Relaxed surfaces of Pd2SiZn (P21)

Miller indices refer to the conventional cell with roughly a = 6.8 Å, b = 4.8 Å, c = 6.8 Å, beta = 90.3°. A slab's termination, or an adsorbate's site, needn't be the most stable one. Unless it was free, the lattice is the bulk crystal's, which may come from another functional.

A (010) slab (24 Pd, 12 Si and 12 Zn atoms), relaxed in r2SCAN with the first 16 atoms held:
48
Lattice="6.7853 0 0 0.0045 6.8584 0 0 0 27.4589" pbc="T T F"
Pd 6.697 6.115 11.963
Si 0.862 1.601 12.093
Pd 3.215 2.505 12.124
Zn 4.267 4.879 12.153
Si 4.836 0.894 12.975
Zn 1.515 4.323 13.036
Pd 2.552 6.769 13.047
Pd 5.951 3.204 13.084
Pd 0.093 0.744 14.374
Pd 3.575 4.353 14.535
Si 5.928 5.258 14.504
Zn 2.523 1.979 14.564
Zn 5.275 2.535 15.448
Si 1.954 5.964 15.387
Pd 4.238 0.089 15.458
Pd 0.839 3.654 15.496
Pd 3.23 2.569 7.332
Zn 4.252 5.034 7.28
Pd 6.512 6.271 7.511
Si 0.983 1.716 7.596
Zn 1.488 4.399 7.936
Si 4.797 0.996 8.228
Pd 5.945 3.25 8.162
Pd 2.54 6.778 8.273
Pd 3.538 4.406 9.65
Si 5.918 5.287 9.681
Pd 0.172 0.911 9.765
Zn 2.588 2.012 9.759
Pd 4.274 0.111 10.64
Zn 5.233 2.64 10.584
Pd 0.839 3.699 10.622
Si 1.969 5.98 10.584
Pd 6.663 6.094 16.8
Si 0.843 1.625 16.914
Pd 3.214 2.501 16.977
Zn 4.232 4.862 17.011
Si 4.857 0.882 17.741
Zn 1.559 4.308 17.848
Pd 2.483 6.799 17.757
Pd 5.946 3.189 17.913
Pd 0.129 0.753 19.216
Si 5.824 5.349 19.234
Pd 3.566 4.337 19.461
Zn 2.41 2.053 19.648
Pd 4.198 0.139 19.985
Si 1.897 6.035 20.012
Pd 0.695 3.95 20.24
Zn 5.182 2.473 20.266

A (212) slab (40 Pd, 20 Si and 20 Zn atoms), relaxed in r2SCAN with the first 19 atoms held:
80
Lattice="9.6445 0 0 4.7706 10.7854 0 0 0 23.6307" pbc="T T F"
Pd 11.653 8.758 10.018
Si 5.407 4.195 11.533
Zn 10.114 4.292 11.472
Pd 5.337 6.749 11.526
Pd 9.166 9.661 11.455
Pd 4.411 9.433 11.552
Si 9.215 1.434 11.661
Zn 4.507 1.444 11.776
Pd 10.227 6.809 11.767
Pd 7.739 5.117 11.907
Si 6.88 10.414 11.854
Zn 11.654 10.446 11.925
Pd 3.02 5.043 11.97
Pd 1.958 2.293 12.079
Si 12.512 7.579 12.13
Zn 7.739 7.656 12.113
Pd 6.883 2.286 12.175
Pd 4.395 3.189 13.613
Zn 10.114 8.606 13.63
Zn 5.337 6.438 7.108
Pd 9.116 1.046 7.213
Pd 4.509 0.946 7.368
Zn 9.138 3.555 7.409
Zn 2.003 1.686 7.457
Si 10.266 6.557 7.475
Pd 5.4 8.954 7.455
Pd 10.057 8.967 7.517
Si 6.896 1.841 7.607
Si 4.293 3.411 7.55
Zn 12.51 9.774 7.605
Pd 7.788 7.226 7.679
Pd 12.591 7.221 7.692
Si 7.709 9.739 7.723
Pd 6.639 4.333 7.812
Pd 2.027 4.359 7.829
Pd 9.137 5.301 9.238
Zn 5.259 10.738 9.291
Pd 4.397 5.165 9.38
Si 10.205 10.679 9.355
Si 4.372 7.986 9.471
Pd 5.344 2.468 9.604
Pd 10.264 2.473 9.554
Si 6.859 6.098 9.641
Zn 9.226 7.863 9.693
Pd 3.008 0.73 9.817
Pd 7.756 0.768 9.786
Zn 11.611 6.07 9.775
Pd 6.746 8.778 9.948
Si 2.884 3.275 9.986
Zn 7.786 3.306 9.985
Pd 9.289 2.969 13.618
Pd 0.538 0.298 13.681
Si 5.367 8.5 13.654
Si 9.158 5.75 13.838
Pd 5.46 0.358 13.939
Si 2.079 3.93 13.971
Zn 4.478 5.786 13.999
Pd 7.698 9.425 14.012
Zn 6.854 3.968 14.091
Pd 12.68 9.344 14.061
Zn 3.005 1.153 14.194
Pd 11.584 6.555 14.247
Si 7.768 1.097 14.365
Pd 6.837 6.662 14.381
Pd 10.179 4.551 15.765
Pd 9.269 7.365 15.821
Pd 4.268 7.598 15.839
Si 10.292 1.989 15.876
Zn 5.404 2.179 15.963
Pd 2.893 2.965 16.043
Si 11.533 8.329 16.017
Si 9.263 9.897 15.958
Pd 5.53 4.724 16.114
Pd 7.986 2.758 16.169
Si 7.87 5.255 16.199
Zn 6.716 8.376 16.309
Zn 4.564 10.166 16.266
Pd 11.608 10.738 16.312
Pd 2.206 0.131 16.36
Zn 3.03 5.44 16.434

A (12-1) slab (40 Pd, 20 Si and 20 Zn atoms), relaxed in r2SCAN with the first 19 atoms held:
80
Lattice="9.6509 0 0 0.1033 10.7827 0 0 0 23.6351" pbc="T T F"
Pd 8.92 7.426 10.025
Si 0.736 1.081 11.454
Zn 5.513 1.152 11.486
Pd 1.69 6.557 11.534
Pd 6.606 6.631 11.455
Pd 5.471 9.308 11.6
Si 1.744 4.026 11.69
Pd 0.835 9.439 11.714
Zn 6.47 3.952 11.795
Si 8.915 5.763 11.808
Pd 3.045 0.277 11.936
Pd 7.961 0.385 11.924
Zn 4.138 5.746 11.885
Pd 9.057 3.099 12.009
Pd 4.043 3.113 12.182
Si 3.133 8.498 12.15
Zn 8.058 8.626 12.153
Pd 1.728 2.318 13.611
Si 5.613 7.551 13.61
Zn 5.624 9.697 7.134
Pd 1.639 4.403 7.24
Pd 6.634 4.398 7.342
Zn 6.584 1.819 7.37
Zn 4.12 3.615 7.44
Pd 0.891 7.282 7.357
Si 0.713 9.644 7.434
Si 1.842 2.022 7.582
Si 8.91 3.594 7.589
Zn 8.158 6.39 7.57
Pd 5.564 7.14 7.606
Pd 8.037 8.935 7.676
Pd 3.168 8.975 7.693
Pd 4.082 1.001 7.799
Pd 9.082 1.077 7.817
Si 3.155 6.439 7.767
Pd 6.47 0.103 9.311
Pd 1.752 0.157 9.319
Si 5.59 5.403 9.349
Zn 0.743 5.509 9.29
Pd 5.603 2.959 9.541
Si 6.607 8.284 9.542
Pd 0.7 2.878 9.601
Zn 1.668 8.247 9.612
Si 4.168 10.115 9.627
Pd 3.193 4.713 9.747
Zn 9.006 10.073 9.738
Pd 7.946 4.612 9.832
Zn 3.22 2.141 10.002
Si 7.922 2.076 9.969
Pd 4.164 7.448 9.977
Zn 0.744 7.634 13.632
Pd 6.434 2.269 13.705
Pd 0.614 4.991 13.702
Si 6.631 10.505 13.846
Pd 5.594 5.103 13.917
Si 4.033 1.45 13.968
Pd 7.91 6.688 14.036
Zn 1.718 10.38 13.974
Zn 8.932 1.428 14.05
Pd 3.228 6.92 14.062
Pd 4.306 9.603 14.157
Si 7.899 4.174 14.255
Zn 3.159 4.346 14.314
Pd 8.954 9.588 14.385
Pd 6.673 8.693 15.647
Si 1.626 6.211 15.846
Pd 5.352 0.714 15.854
Si 0.757 3.189 15.86
Pd 1.719 8.686 15.939
Si 9.026 7.746 15.995
Pd 0.729 0.77 16.063
Pd 3.051 2.4 16.107
Pd 8.014 2.642 16.124
Zn 5.468 3.395 16.055
Pd 9.089 5.268 16.188
Si 3.15 10.743 16.235
Zn 6.314 6.159 16.28
Zn 4.278 8.004 16.295
Zn 7.837 0.114 16.404
Pd 3.837 5.464 16.467

A (10-1) slab (24 Pd, 12 Si and 12 Zn atoms), relaxed in r2SCAN with the first 16 atoms held:
48
Lattice="4.8229 0 0 0 9.6509 0 0 0 27.3951" pbc="T T F"
Si 3.151 3.133 11.97
Pd 0.609 4.283 12.027
Pd 0.77 8.92 11.962
Zn 3.211 8.058 12.084
Zn 0.799 1.696 12.885
Pd 3.021 5.471 12.941
Pd 3.181 0.835 13.006
Si 0.739 6.621 12.998
Pd 4.105 3.149 14.357
Zn 1.683 9.015 14.449
Si 1.621 4.141 14.498
Pd 4.142 8.064 14.459
Si 4.033 0.84 15.292
Zn 4.094 5.616 15.341
Pd 1.731 6.567 15.332
Pd 1.693 1.832 15.433
Pd 0.605 3.867 7.229
Zn 2.978 3.141 7.299
Si 2.993 7.983 7.462
Pd 0.706 8.975 7.464
Zn 0.817 6.382 7.816
Pd 3.113 0.678 8.139
Pd 3.214 5.621 8.11
Si 0.701 1.661 8.16
Zn 1.633 4.181 9.589
Pd 4.121 7.868 9.612
Pd 4.082 3.203 9.666
Si 1.707 8.948 9.735
Zn 4.095 0.751 10.538
Pd 1.707 1.718 10.491
Si 4.016 5.582 10.461
Pd 1.69 6.597 10.588
Pd 0.774 4.15 16.802
Si 3.115 8.009 16.819
Zn 3.208 3.281 16.901
Pd 0.671 9.127 16.868
Pd 3.11 0.699 17.666
Zn 0.727 6.594 17.654
Si 0.72 1.839 17.754
Pd 3.132 5.681 17.789
Pd 4.04 8.037 19.208
Pd 4.169 3.286 19.276
Si 1.607 8.919 19.302
Zn 1.743 4.161 19.452
Pd 1.722 1.619 19.938
Si 4.238 5.664 19.909
Zn 4.171 0.821 20.087
Pd 1.667 6.664 20.092

A (101) slab (24 Pd, 12 Si and 12 Zn atoms), relaxed in r2SCAN:
48
Lattice="4.8229 0 0 0 9.6445 0 0 0 27.4272" pbc="T T F"
Zn 0.809 0.507 7.275
Pd 1.604 2.995 7.326
Pd 1.578 7.522 7.396
Si 0.707 5.28 7.469
Si 4.044 2.76 8.015
Zn 3.976 7.692 8.023
Pd 3.195 0.51 8.062
Pd 3.152 5.162 8.33
Zn 1.738 1.866 9.639
Pd 0.72 9.051 9.644
Pd 0.723 4.331 9.717
Si 1.655 6.745 9.686
Pd 4.186 1.916 10.523
Zn 3.173 9.2 10.482
Si 3.182 4.197 10.638
Pd 4.098 6.663 10.62
Si 0.724 0.42 11.97
Pd 1.686 7.707 11.961
Pd 1.743 2.749 12.094
Zn 0.789 5.177 12.171
Pd 3.184 5.264 12.904
Si 4.043 7.568 12.933
Zn 4.114 2.76 12.998
Pd 3.056 0.346 13.1
Pd 0.645 9.092 14.327
Zn 1.702 6.678 14.429
Si 1.631 1.87 14.494
Pd 0.773 4.174 14.523
Zn 3.201 4.261 15.256
Pd 4.155 6.689 15.333
Pd 4.097 1.731 15.466
Si 3.136 9.018 15.457
Pd 1.687 2.775 16.807
Si 0.77 5.241 16.789
Zn 0.762 0.238 16.945
Pd 1.774 7.522 16.904
Si 4.066 2.693 17.741
Pd 3.135 5.106 17.71
Pd 3.131 0.387 17.783
Zn 4.149 7.572 17.788
Pd 0.74 4.275 19.097
Zn 1.565 1.745 19.404
Si 1.633 6.678 19.412
Pd 0.784 8.928 19.365
Pd 3.989 1.916 20.031
Si 3.118 4.158 19.958
Pd 4.016 6.443 20.101
Zn 3.221 8.931 20.152

A (10-3) slab (40 Pd, 20 Si and 20 Zn atoms), relaxed in r2SCAN:
80
Lattice="4.8229 0 0 0 21.6695 0 0 0 23.6164" pbc="T T F"
Zn 0.846 19.008 7.126
Pd 1.811 2.817 7.292
Pd 1.504 13.647 7.354
Pd 0.652 5.719 7.489
Si 0.578 8.14 7.454
Zn 1.782 11.146 7.492
Pd 0.768 16.452 7.494
Si 1.863 0.4 7.62
Zn 4.173 1.991 7.571
Si 3.927 12.806 7.551
Si 3.093 4.85 7.729
Pd 3.034 7.319 7.668
Zn 3.182 15.624 7.652
Pd 3.249 18.268 7.672
Pd 4.183 10.302 7.86
Pd 4.178 21.06 7.888
Zn 0.75 3.837 9.317
Pd 1.758 9.322 9.321
Si 0.635 14.799 9.276
Pd 1.734 20.266 9.343
Zn 1.668 17.613 9.55
Pd 0.767 1.275 9.616
Si 1.616 6.757 9.596
Si 4.056 19.335 9.644
Pd 0.63 12.254 9.695
Pd 3.158 3.128 9.809
Zn 4.11 8.487 9.769
Pd 3.036 13.787 9.787
Pd 4.041 5.817 9.946
Si 3.147 11.299 9.98
Pd 4.086 16.754 10.012
Zn 3.196 0.551 10.127
Pd 1.638 5.107 11.429
Pd 1.714 15.777 11.381
Zn 0.814 10.339 11.488
Si 0.71 21.322 11.497
Pd 0.619 18.813 11.625
Pd 0.8 7.759 11.689
Zn 1.68 2.474 11.764
Si 4.045 4.156 11.808
Si 1.634 13.255 11.808
Pd 3.211 9.653 11.927
Zn 4.091 14.938 11.852
Pd 3.031 20.268 11.991
Zn 3.225 7.073 12.128
Si 3.122 17.759 12.12
Pd 4.126 1.635 12.235
Pd 4.049 12.305 12.187
Zn 0.784 16.861 13.49
Pd 1.675 0.658 13.604
Si 0.736 6.113 13.636
Pd 1.63 11.594 13.67
Pd 0.625 3.625 13.829
Zn 1.699 8.925 13.847
Pd 0.746 14.284 13.808
Pd 3.042 5.157 13.922
Si 4.027 10.654 14.02
Pd 3.178 16.136 14
Si 1.645 19.746 13.973
Zn 4.079 21.468 14.067
Si 3.047 2.612 14.341
Pd 4.169 8.089 14.295
Zn 3.161 13.575 14.299
Pd 4.145 18.815 14.273
Pd 1.767 18.021 15.728
Pd 1.772 7.109 15.756
Pd 0.622 10.093 15.948
Si 0.681 12.561 15.887
Pd 0.838 20.813 15.944
Zn 0.77 1.788 15.964
Zn 1.762 15.421 16.046
Si 4.274 17.012 15.996
Pd 3.179 0.96 16.123
Si 1.516 4.605 16.066
Zn 4.193 6.266 16.124
Pd 3.064 11.693 16.127
Si 2.99 9.271 16.162
Pd 3.915 3.765 16.262
Pd 4.222 14.594 16.324
Zn 3.257 20.073 16.49

A (20-1) slab (32 Pd, 16 Si and 16 Zn atoms), relaxed in r2SCAN with the first 24 atoms held:
64
Lattice="4.8229 0 0 0 15.2094 0 0 0 26.3307" pbc="T T F"
Si 3.151 13.719 10.991
Pd 3.181 11.21 11.245
Zn 0.799 12.065 11.402
Pd 0.609 14.791 11.409
Zn 4.094 5.851 11.915
Pd 4.142 8.453 11.855
Zn 1.683 9.358 12.147
Pd 1.731 6.756 12.208
Pd 3.021 0.418 12.653
Zn 3.211 3.144 12.66
Pd 0.77 4 12.817
Si 0.739 1.491 13.071
Pd 4.105 12.976 13.259
Si 4.033 10.49 13.414
Si 1.621 13.873 13.708
Pd 1.693 11.386 13.862
Si 3.151 7.662 14.051
Pd 3.181 5.153 14.304
Zn 0.799 6.009 14.462
Pd 0.609 8.735 14.469
Pd 4.142 2.397 14.914
Zn 4.094 15.004 14.975
Zn 1.683 3.302 15.207
Pd 1.731 0.7 15.267
Pd 4.173 9.894 7.326
Si 4.182 7.535 7.573
Pd 1.729 8.273 7.751
Si 1.846 10.747 7.768
Zn 0.834 2.881 8.189
Si 2.99 4.493 8.202
Pd 3.226 2.093 8.258
Pd 0.607 5.555 8.377
Zn 1.49 0.229 8.717
Zn 4.077 12.03 8.759
Pd 3.921 14.605 8.929
Pd 1.672 12.821 9.152
Pd 3.026 6.526 9.613
Zn 3.161 9.201 9.653
Pd 0.738 10.086 9.806
Si 0.709 7.568 9.983
Pd 4.167 3.814 10.27
Si 4.075 1.362 10.383
Si 1.685 4.697 10.672
Pd 1.711 2.21 10.79
Pd 3.066 9.591 15.675
Zn 3.192 12.369 15.698
Pd 0.765 13.164 15.925
Si 0.713 10.631 16.096
Pd 4.12 6.944 16.326
Si 4.15 4.422 16.409
Si 1.662 7.835 16.731
Pd 1.749 5.381 16.812
Si 3.156 1.611 17.179
Pd 3.11 14.378 17.362
Pd 0.717 2.567 17.503
Zn 0.658 15.186 17.55
Pd 4.105 11.453 17.837
Pd 1.6 9.783 18.176
Zn 1.722 12.376 18.246
Zn 3.985 8.933 18.434
Pd 3.134 3.68 18.531
Si 0.606 4.611 18.836
Zn 3.286 6.306 18.913
Pd 0.854 7.036 18.856

A (101) slab (16 Pd, 8 Si and 8 Zn atoms), relaxed in RPBE:
32
Lattice="4.9336 0 0 0 9.8111 0 0 0 22.7547" pbc="T T F"
Zn 0.869 0.506 7.233
Pd 1.663 3.063 7.326
Pd 1.583 7.577 7.422
Si 0.696 5.319 7.526
Pd 3.308 0.564 8.016
Si 4.172 2.838 8.03
Zn 4.04 7.828 8.006
Pd 3.223 5.233 8.412
Zn 1.795 1.898 9.673
Pd 0.736 9.191 9.671
Pd 0.747 4.4 9.818
Si 1.666 6.829 9.762
Zn 3.236 9.312 10.41
Pd 4.293 1.956 10.553
Pd 4.184 6.751 10.72
Si 3.261 4.284 10.765
Si 0.794 0.474 11.989
Pd 1.718 7.818 12.035
Pd 1.826 2.801 12.201
Zn 0.769 5.256 12.344
Pd 3.214 0.357 12.937
Si 4.132 7.739 12.992
Zn 4.262 2.859 13.081
Pd 3.203 5.377 13.084
Pd 0.756 9.335 14.342
Si 1.706 1.919 14.724
Pd 0.841 4.193 14.738
Zn 1.573 6.741 14.749
Si 3.163 9.249 15.228
Pd 4.05 6.991 15.333
Pd 4.129 1.694 15.429
Zn 3.336 4.251 15.522

A (101) slab with H added as an adsorbate (1 H, 32 Pd, 16 Si and 16 Zn atoms), relaxed in RPBE with the first 32 atoms held:
65
Lattice="-9.8673 0 0 -4.9336 -9.8111 0 0 0 22.7547" pbc="T T F"
Zn -13.932 -9.305 5.983
Zn -8.998 -9.305 5.983
Pd -13.138 -6.748 6.076
Pd -8.205 -6.748 6.076
Pd -8.285 -2.234 6.172
Pd -3.351 -2.234 6.172
Si -9.171 -4.492 6.276
Si -4.238 -4.492 6.276
Pd -11.493 -9.247 6.766
Pd -6.56 -9.247 6.766
Si -10.628 -6.973 6.78
Si -5.695 -6.973 6.78
Zn -10.761 -1.984 6.756
Zn -5.827 -1.984 6.756
Pd -11.578 -4.578 7.162
Pd -6.644 -4.578 7.162
Zn -13.006 -7.913 8.423
Zn -8.072 -7.913 8.423
Pd -9.131 -0.62 8.421
Pd -4.198 -0.62 8.421
Si -8.202 -2.982 8.512
Si -3.268 -2.982 8.512
Pd -9.12 -5.411 8.568
Pd -4.186 -5.411 8.568
Zn -6.631 -0.499 9.16
Zn -1.698 -0.499 9.16
Pd -10.508 -7.855 9.303
Pd -5.574 -7.855 9.303
Si -11.54 -5.528 9.515
Si -6.606 -5.528 9.515
Pd -10.617 -3.061 9.47
Pd -5.683 -3.061 9.47
Si -14.018 -9.343 10.735
Si -9.082 -9.327 10.739
Pd -8.15 -2.002 10.787
Pd -3.226 -1.989 10.78
Pd -12.981 -7.01 10.948
Pd -8.063 -6.989 10.971
Zn -9.104 -4.557 11.108
Zn -4.174 -4.555 11.084
Pd -11.597 -9.458 11.686
Pd -6.683 -9.448 11.689
Si -10.681 -2.076 11.74
Si -5.72 -2.068 11.733
Zn -5.613 -6.957 11.827
Zn -10.553 -6.944 11.85
Pd -11.616 -4.435 11.812
Pd -6.664 -4.435 11.83
Pd -9.12 -0.485 13.083
Pd -4.171 -0.46 13.093
Si -13.134 -7.879 13.439
Si -8.199 -7.866 13.46
Pd -4.122 -5.591 13.477
Zn -3.29 -3.052 13.495
Zn -8.216 -3.016 13.478
Pd -9.072 -5.58 13.58
Si -1.748 -0.659 13.945
Si -6.69 -0.621 13.958
Pd -10.667 -2.915 14.115
Pd -5.736 -2.855 14.053
Pd -5.779 -8.155 14.157
Pd -10.729 -8.146 14.179
Zn -11.548 -5.61 14.259
Zn -6.54 -5.58 14.254
H -9.452 -4.199 14.669

A (101) slab with H added as an adsorbate (1 H, 32 Pd, 16 Si and 16 Zn atoms), relaxed in RPBE with the first 32 atoms held:
65
Lattice="-9.8673 0 0 -4.9336 -9.8111 0 0 0 22.7547" pbc="T T F"
Zn -13.932 -9.305 5.983
Zn -8.998 -9.305 5.983
Pd -13.138 -6.748 6.076
Pd -8.205 -6.748 6.076
Pd -8.285 -2.234 6.172
Pd -3.351 -2.234 6.172
Si -9.171 -4.492 6.276
Si -4.238 -4.492 6.276
Pd -11.493 -9.247 6.766
Pd -6.56 -9.247 6.766
Si -10.628 -6.973 6.78
Si -5.695 -6.973 6.78
Zn -10.761 -1.984 6.756
Zn -5.827 -1.984 6.756
Pd -11.578 -4.578 7.162
Pd -6.644 -4.578 7.162
Zn -13.006 -7.913 8.423
Zn -8.072 -7.913 8.423
Pd -9.131 -0.62 8.421
Pd -4.198 -0.62 8.421
Si -8.202 -2.982 8.512
Si -3.268 -2.982 8.512
Pd -9.12 -5.411 8.568
Pd -4.186 -5.411 8.568
Zn -6.631 -0.499 9.16
Zn -1.698 -0.499 9.16
Pd -10.508 -7.855 9.303
Pd -5.574 -7.855 9.303
Si -11.54 -5.528 9.515
Si -6.606 -5.528 9.515
Pd -10.617 -3.061 9.47
Pd -5.683 -3.061 9.47
Si -14.014 -9.341 10.736
Si -9.055 -9.336 10.738
Pd -8.152 -1.992 10.787
Pd -3.208 -2.002 10.786
Pd -8.035 -7.005 10.944
Pd -12.981 -7.003 10.963
Zn -9.12 -4.553 11.088
Zn -4.18 -4.567 11.125
Pd -11.567 -9.456 11.66
Pd -6.655 -9.437 11.701
Si -10.679 -2.074 11.75
Si -5.727 -2.062 11.732
Zn -10.528 -6.957 11.818
Zn -5.609 -6.932 11.812
Pd -6.68 -4.422 11.832
Pd -11.613 -4.446 11.864
Pd -9.117 -0.474 13.084
Pd -4.175 -0.481 13.084
Si -13.004 -7.952 13.384
Si -8.13 -7.888 13.494
Pd -9.037 -5.623 13.471
Zn -8.337 -3.072 13.488
Zn -3.403 -3.086 13.485
Pd -4.088 -5.681 13.568
Si -6.712 -0.525 13.996
Si -1.766 -0.516 14.012
Pd -10.795 -2.792 14.09
Pd -5.856 -2.786 14.075
Pd -10.629 -8.115 14.182
Pd -5.655 -8.088 14.205
Zn -6.615 -5.496 14.239
Zn -11.445 -5.56 14.29
H -5.093 -6.392 14.878

A (101) slab with H added as an adsorbate (1 H, 32 Pd, 16 Si and 16 Zn atoms), relaxed in RPBE with the first 32 atoms held:
65
Lattice="-9.8673 0 0 -4.9336 -9.8111 0 0 0 22.7547" pbc="T T F"
Zn -13.932 -9.305 5.983
Zn -8.998 -9.305 5.983
Pd -13.138 -6.748 6.076
Pd -8.205 -6.748 6.076
Pd -8.285 -2.234 6.172
Pd -3.351 -2.234 6.172
Si -9.171 -4.492 6.276
Si -4.238 -4.492 6.276
Pd -11.493 -9.247 6.766
Pd -6.56 -9.247 6.766
Si -10.628 -6.973 6.78
Si -5.695 -6.973 6.78
Zn -10.761 -1.984 6.756
Zn -5.827 -1.984 6.756
Pd -11.578 -4.578 7.162
Pd -6.644 -4.578 7.162
Zn -13.006 -7.913 8.423
Zn -8.072 -7.913 8.423
Pd -9.131 -0.62 8.421
Pd -4.198 -0.62 8.421
Si -8.202 -2.982 8.512
Si -3.268 -2.982 8.512
Pd -9.12 -5.411 8.568
Pd -4.186 -5.411 8.568
Zn -6.631 -0.499 9.16
Zn -1.698 -0.499 9.16
Pd -10.508 -7.855 9.303
Pd -5.574 -7.855 9.303
Si -11.54 -5.528 9.515
Si -6.606 -5.528 9.515
Pd -10.617 -3.061 9.47
Pd -5.683 -3.061 9.47
Si -14.011 -9.34 10.744
Si -9.068 -9.344 10.742
Pd -8.138 -1.988 10.782
Pd -3.22 -1.987 10.783
Pd -8.05 -6.996 10.928
Pd -12.984 -7.009 10.951
Zn -4.174 -4.556 11.095
Zn -9.101 -4.543 11.092
Pd -11.579 -9.448 11.685
Si -10.687 -2.059 11.738
Si -5.725 -2.062 11.745
Pd -6.679 -9.449 11.763
Zn -5.616 -6.966 11.845
Zn -10.549 -6.941 11.821
Pd -11.61 -4.431 11.827
Pd -6.667 -4.432 11.843
Pd -9.125 -0.478 13.081
Pd -4.18 -0.473 13.128
Si -8.183 -7.882 13.385
Si -13.115 -7.877 13.461
Pd -9.032 -5.608 13.476
Pd -4.102 -5.598 13.493
Zn -8.287 -3.054 13.488
Zn -3.352 -3.046 13.505
Si -6.716 -0.547 13.976
Pd -10.739 -2.819 14.066
Pd -5.818 -2.806 14.088
Si -1.784 -0.566 14.121
Pd -10.688 -8.105 14.168
Pd -5.727 -8.063 14.214
Zn -11.476 -5.546 14.267
Zn -6.54 -5.541 14.29
H -6.493 -9.479 15.416

A (101) slab with CO added as an adsorbate (1 C, 1 O, 32 Pd, 16 Si and 16 Zn atoms), relaxed in RPBE with the first 32 atoms held:
66
Lattice="-9.8673 0 0 -4.9336 -9.8111 0 0 0 22.7547" pbc="T T F"
Zn -13.932 -9.305 5.983
Zn -8.998 -9.305 5.983
Pd -13.138 -6.748 6.076
Pd -8.205 -6.748 6.076
Pd -8.285 -2.234 6.172
Pd -3.351 -2.234 6.172
Si -9.171 -4.492 6.276
Si -4.238 -4.492 6.276
Pd -11.493 -9.247 6.766
Pd -6.56 -9.247 6.766
Si -10.628 -6.973 6.78
Si -5.695 -6.973 6.78
Zn -10.761 -1.984 6.756
Zn -5.827 -1.984 6.756
Pd -11.578 -4.578 7.162
Pd -6.644 -4.578 7.162
Zn -13.006 -7.913 8.423
Zn -8.072 -7.913 8.423
Pd -9.131 -0.62 8.421
Pd -4.198 -0.62 8.421
Si -8.202 -2.982 8.512
Si -3.268 -2.982 8.512
Pd -9.12 -5.411 8.568
Pd -4.186 -5.411 8.568
Zn -6.631 -0.499 9.16
Zn -1.698 -0.499 9.16
Pd -10.508 -7.855 9.303
Pd -5.574 -7.855 9.303
Si -11.54 -5.528 9.515
Si -6.606 -5.528 9.515
Pd -10.617 -3.061 9.47
Pd -5.683 -3.061 9.47
Si -14.017 -9.341 10.734
Si -9.084 -9.346 10.739
Pd -8.149 -1.99 10.777
Pd -3.208 -1.993 10.78
Pd -12.979 -7.017 10.945
Pd -8.043 -7.003 10.949
Zn -9.091 -4.55 11.097
Zn -4.174 -4.558 11.095
Pd -11.601 -9.446 11.672
Pd -6.669 -9.448 11.684
Si -10.674 -2.073 11.735
Zn -10.546 -6.953 11.83
Zn -5.615 -6.95 11.829
Pd -11.604 -4.44 11.831
Si -5.751 -2.114 11.82
Pd -6.663 -4.414 11.882
Pd -9.122 -0.481 13.081
Pd -4.204 -0.498 13.083
Si -13.095 -7.907 13.481
Si -8.174 -7.895 13.454
Pd -9.036 -5.618 13.485
Pd -4.092 -5.645 13.483
Zn -8.302 -3.059 13.499
Zn -3.397 -3.076 13.456
Si -6.712 -0.571 13.94
Si -1.797 -0.575 13.967
Pd -10.775 -2.826 14.072
Pd -10.673 -8.133 14.182
Pd -5.75 -8.136 14.174
Zn -11.47 -5.572 14.266
Zn -6.547 -5.593 14.268
Pd -5.832 -2.881 14.315
C -5.611 -3.136 16.258
O -5.453 -3.171 17.399

A (101) slab with CO added as an adsorbate (1 C, 1 O, 32 Pd, 16 Si and 16 Zn atoms), relaxed in RPBE with the first 32 atoms held:
66
Lattice="-9.8673 0 0 -4.9336 -9.8111 0 0 0 22.7547" pbc="T T F"
Zn -13.932 -9.305 5.983
Zn -8.998 -9.305 5.983
Pd -13.138 -6.748 6.076
Pd -8.205 -6.748 6.076
Pd -8.285 -2.234 6.172
Pd -3.351 -2.234 6.172
Si -9.171 -4.492 6.276
Si -4.238 -4.492 6.276
Pd -11.493 -9.247 6.766
Pd -6.56 -9.247 6.766
Si -10.628 -6.973 6.78
Si -5.695 -6.973 6.78
Zn -10.761 -1.984 6.756
Zn -5.827 -1.984 6.756
Pd -11.578 -4.578 7.162
Pd -6.644 -4.578 7.162
Zn -13.006 -7.913 8.423
Zn -8.072 -7.913 8.423
Pd -9.131 -0.62 8.421
Pd -4.198 -0.62 8.421
Si -8.202 -2.982 8.512
Si -3.268 -2.982 8.512
Pd -9.12 -5.411 8.568
Pd -4.186 -5.411 8.568
Zn -6.631 -0.499 9.16
Zn -1.698 -0.499 9.16
Pd -10.508 -7.855 9.303
Pd -5.574 -7.855 9.303
Si -11.54 -5.528 9.515
Si -6.606 -5.528 9.515
Pd -10.617 -3.061 9.47
Pd -5.683 -3.061 9.47
Si -14.013 -9.345 10.75
Si -9.067 -9.344 10.742
Pd -8.142 -1.984 10.788
Pd -3.209 -1.982 10.782
Pd -8.044 -6.998 10.933
Pd -12.979 -7.016 10.956
Zn -4.169 -4.552 11.085
Zn -9.096 -4.543 11.091
Pd -11.591 -9.447 11.694
Si -10.665 -2.069 11.721
Si -5.722 -2.057 11.743
Pd -6.675 -9.434 11.794
Zn -10.54 -6.945 11.821
Zn -5.613 -6.942 11.812
Pd -11.61 -4.443 11.819
Pd -6.66 -4.423 11.843
Pd -9.14 -0.475 13.107
Pd -4.184 -0.481 13.124
Si -8.18 -7.878 13.393
Si -13.065 -7.882 13.505
Pd -9.022 -5.602 13.474
Pd -4.094 -5.616 13.473
Zn -3.362 -3.074 13.484
Zn -8.272 -3.05 13.503
Pd -10.729 -2.881 14.045
Si -6.728 -0.53 13.988
Pd -5.814 -2.783 14.094
Si -1.81 -0.654 14.064
Pd -10.652 -8.109 14.18
Pd -5.685 -8.003 14.251
Zn -11.469 -5.574 14.258
Zn -6.528 -5.489 14.292
C -6.562 -9.343 15.645
O -6.625 -9.192 16.813
